Relaxed surfaces of LaHgPt4 (Cmmm)

Miller indices refer to the conventional cell with roughly a = 5.5 Å, b = 9.5 Å, c = 4.5 Å. A slab's termination, or an adsorbate's site, needn't be the most stable one. Unless it was free, the lattice is the bulk crystal's, which may come from another functional.

A (010) slab (4 Hg, 4 La and 16 Pt atoms), relaxed in RPBE:
24
Lattice="5.5364 0 0 0 9.2031 0 0 0 25.3257" pbc="T T F"
Hg 2.768 6.946 7.311
La 0 9.188 8.396
Pt 2.768 9.164 9.596
Pt 2.768 4.575 9.937
Pt 1.413 2.244 10.142
Pt 4.123 2.244 10.142
Pt 1.397 6.894 10.237
Pt 4.139 6.894 10.237
Pt 0 4.566 10.324
Pt 0 0 11.138
La 2.768 0.121 12.599
Hg 0 2.379 12.589
La 2.768 4.723 12.727
Hg 0 6.981 12.737
Pt 0 4.602 14.188
Pt 0 9.167 15.001
Pt 1.397 2.293 15.088
Pt 4.139 2.293 15.088
Pt 1.413 6.846 15.183
Pt 4.123 6.846 15.183
Pt 2.768 9.176 15.389
Pt 2.768 4.563 15.729
La 0 4.586 16.93
Hg 2.768 2.345 18.015

A (010) slab with O added as an adsorbate (8 Hg, 8 La, 1 O and 32 Pt atoms), relaxed in RPBE with the first 28 atoms held:
49
Lattice="5.5364 9.2031 0 -5.5364 9.2031 0 0 0 25.3257" pbc="T T F"
Hg -2.768 6.946 6.061
Hg 2.768 6.946 6.061
La 0 9.188 7.146
La 0 18.391 7.146
Pt -2.768 9.164 8.346
Pt 2.768 9.164 8.346
Pt -2.768 13.778 8.687
Pt 2.768 13.778 8.687
Pt -4.123 11.448 8.892
Pt -1.413 11.448 8.892
Pt 1.413 11.448 8.892
Pt 4.123 11.448 8.892
Pt -4.139 6.894 8.987
Pt -1.397 6.894 8.987
Pt 1.397 6.894 8.987
Pt 4.139 6.894 8.987
Pt 0 4.566 9.074
Pt 0 13.769 9.074
Pt 0 0 9.888
Pt 0 9.203 9.888
Hg 0 2.379 11.339
La -2.768 9.325 11.349
La 2.768 9.325 11.349
Hg 0 11.582 11.339
La -2.768 4.723 11.477
La 2.768 4.723 11.477
Hg 0 6.981 11.487
Hg 0 16.184 11.487
Pt 0.004 4.61 12.964
Pt -0.004 13.805 13.136
Pt -1.416 11.504 13.748
Pt 1.421 11.511 13.742
Pt 0.002 9.186 13.754
Pt -4.131 11.504 13.801
Pt 4.137 11.509 13.806
Pt 0.004 18.372 13.798
Pt -4.107 6.846 13.872
Pt -1.41 6.866 13.928
Pt 1.417 6.87 13.917
Pt 4.112 6.851 13.871
Pt -2.763 9.187 14.105
Pt 2.766 9.189 14.105
Pt -2.773 13.767 14.381
Pt 2.778 13.768 14.41
La 0.028 4.73 15.747
La -0.074 13.695 16.212
Hg -0.16 1.329 16.558
O -0.788 13.923 17.983
Hg 2.169 4.986 18.34

A (010) slab with O added as an adsorbate (8 Hg, 8 La, 1 O and 32 Pt atoms), relaxed in RPBE with the first 28 atoms held:
49
Lattice="5.5364 9.2031 0 -5.5364 9.2031 0 0 0 25.3257" pbc="T T F"
Hg -2.768 6.946 6.061
Hg 2.768 6.946 6.061
La 0 9.188 7.146
La 0 18.391 7.146
Pt -2.768 9.164 8.346
Pt 2.768 9.164 8.346
Pt -2.768 13.778 8.687
Pt 2.768 13.778 8.687
Pt -4.123 11.448 8.892
Pt -1.413 11.448 8.892
Pt 1.413 11.448 8.892
Pt 4.123 11.448 8.892
Pt -4.139 6.894 8.987
Pt -1.397 6.894 8.987
Pt 1.397 6.894 8.987
Pt 4.139 6.894 8.987
Pt 0 4.566 9.074
Pt 0 13.769 9.074
Pt 0 0 9.888
Pt 0 9.203 9.888
Hg 0 2.379 11.339
La -2.768 9.325 11.349
La 2.768 9.325 11.349
Hg 0 11.582 11.339
La -2.768 4.723 11.477
La 2.768 4.723 11.477
Hg 0 6.981 11.487
Hg 0 16.184 11.487
Pt 0 13.806 12.947
Pt 0 4.589 13.118
Pt -4.112 11.491 13.738
Pt 4.112 11.491 13.738
Pt 0 9.156 13.757
Pt -1.397 11.484 13.814
Pt 1.397 11.484 13.814
Pt 0 18.369 13.754
Pt -1.432 6.832 13.861
Pt 1.432 6.832 13.861
Pt -1.408 16.048 13.931
Pt 1.408 16.048 13.931
Pt -2.766 9.172 14.104
Pt 2.766 9.172 14.104
Pt -2.754 13.747 14.411
Pt 2.754 13.747 14.411
La 0 13.745 15.718
La 0 4.479 16.18
O 0 4.502 18.101
Hg -2.431 13.729 18.428
Hg 2.431 13.729 18.428

A (010) slab with O added as an adsorbate (8 Hg, 8 La, 1 O and 32 Pt atoms), relaxed in RPBE with the first 28 atoms held:
49
Lattice="5.5364 9.2031 0 -5.5364 9.2031 0 0 0 25.3257" pbc="T T F"
Hg -2.768 6.946 6.061
Hg 2.768 6.946 6.061
La 0 9.188 7.146
La 0 18.391 7.146
Pt -2.768 9.164 8.346
Pt 2.768 9.164 8.346
Pt -2.768 13.778 8.687
Pt 2.768 13.778 8.687
Pt -4.123 11.448 8.892
Pt -1.413 11.448 8.892
Pt 1.413 11.448 8.892
Pt 4.123 11.448 8.892
Pt -4.139 6.894 8.987
Pt -1.397 6.894 8.987
Pt 1.397 6.894 8.987
Pt 4.139 6.894 8.987
Pt 0 4.566 9.074
Pt 0 13.769 9.074
Pt 0 0 9.888
Pt 0 9.203 9.888
Hg 0 2.379 11.339
La -2.768 9.325 11.349
La 2.768 9.325 11.349
Hg 0 11.582 11.339
La -2.768 4.723 11.477
La 2.768 4.723 11.477
Hg 0 6.981 11.487
Hg 0 16.184 11.487
Pt 0 13.803 12.957
Pt 0 4.588 13.166
Pt 0 9.156 13.737
Pt -4.117 11.497 13.737
Pt 4.117 11.497 13.737
Pt -1.398 11.487 13.818
Pt 1.398 11.487 13.818
Pt 0 18.375 13.759
Pt -1.436 6.839 13.854
Pt 1.436 6.839 13.854
Pt -1.408 16.057 13.936
Pt 1.408 16.057 13.936
Pt -2.772 9.176 14.113
Pt 2.772 9.176 14.113
Pt -2.759 13.755 14.397
Pt 2.759 13.755 14.397
La 0 13.855 15.712
La 0 4.664 16.301
Hg -1.923 11.172 16.95
Hg 1.923 11.172 16.95
O 0 4.853 18.162

A (010) slab (8 Hg, 8 La and 32 Pt atoms), relaxed in RPBE with the first 28 atoms held:
48
Lattice="5.5364 9.2031 0 -5.5364 9.2031 0 0 0 25.3257" pbc="T T F"
Hg -2.768 6.946 6.061
Hg 2.768 6.946 6.061
La 0 9.188 7.146
La 0 18.391 7.146
Pt -2.768 9.164 8.346
Pt 2.768 9.164 8.346
Pt -2.768 13.778 8.687
Pt 2.768 13.778 8.687
Pt -4.123 11.448 8.892
Pt -1.413 11.448 8.892
Pt 1.413 11.448 8.892
Pt 4.123 11.448 8.892
Pt -4.139 6.894 8.987
Pt -1.397 6.894 8.987
Pt 1.397 6.894 8.987
Pt 4.139 6.894 8.987
Pt 0 4.566 9.074
Pt 0 13.769 9.074
Pt 0 0 9.888
Pt 0 9.203 9.888
Hg 0 2.379 11.339
La -2.768 9.325 11.349
La 2.768 9.325 11.349
Hg 0 11.582 11.339
La -2.768 4.723 11.477
La 2.768 4.723 11.477
Hg 0 6.981 11.487
Hg 0 16.184 11.487
Pt 0 4.597 12.944
Pt 0 13.799 12.953
Pt 0 9.159 13.772
Pt 0 18.363 13.778
Pt -1.413 6.838 13.935
Pt 1.413 6.838 13.935
Pt -4.143 11.489 13.852
Pt -1.392 11.489 13.851
Pt 1.392 11.489 13.851
Pt 4.143 11.489 13.852
Pt -1.411 16.042 13.94
Pt 1.411 16.042 13.94
Pt -2.768 9.171 14.138
Pt 2.768 9.171 14.138
Pt -2.767 13.76 14.484
Pt 2.767 13.76 14.484
La 0 4.559 15.686
La 0 13.8 15.697
Hg -2.733 11.559 16.768
Hg 2.733 11.559 16.768
